Relaxed crystal structures

HgCrO4 (P21/c), relaxed in r2SCAN+rVV10:
{"group": "P2_1/n", "cell": {"a": 5.487, "b": 8.365, "c": 7.212, "beta": 94.02}, "sites": [["Hg", "4e", 0.2529, 0.0375, 0.6658], ["Cr", "4e", 0.2675, 0.1893, 0.1654], ["O", "4e", 0.4349, 0.1161, 0.3489], ["O", "4e", 0.3969, 0.3616, 0.1052], ["O", "4e", 0.9908, 0.2207, 0.2257], ["O", "4e", 0.2593, 0.0645, 0.996]]}

Ag2Cr2O7 (C2/m), relaxed in r2SCAN+rVV10:
{"group": "C2/m", "cell": {"a": 7.293, "b": 8.902, "c": 4.857, "beta": 102.2}, "sites": [["Ag", "4g", 0, 0.3007, 0], ["Cr", "4i", 0.2188, 0, 0.413], ["O", "2c", 0, 0, 0.5], ["O", "4i", 0.3779, 0, 0.703], ["O", "8j", 0.2356, 0.1498, 0.2275]]}

HgCrO4 (Imma), no spin, relaxed in r2SCAN+rVV10:
{"group": "Imma", "cell": {"a": 7.266, "b": 6.689, "c": 6.937}, "sites": [["Hg", "4e", 0, 0.25, 0.8272], ["Cr", "4e", 0, 0.25, 0.3418], ["O", "8h", 0, 0.051, 0.1936], ["O", "8i", 0.177, 0.25, 0.4808]]}

Hg3CrO6 (R3m), no spin, relaxed in r2SCAN+rVV10:
{"group": "R3m", "cell": {"a": 6.942, "c": 10.874}, "sites": [["Hg", "9b", 0.4985, 0.5015, 0], ["Cr", "3a", 0, 0, 0.9348], ["O", "3a", 0, 0, 0.0818], ["O", "9b", 0.13, 0.87, 0.8828], ["O", "3a", 0, 0, 0.3813], ["O", "3a", 0, 0, 0.6341]]}
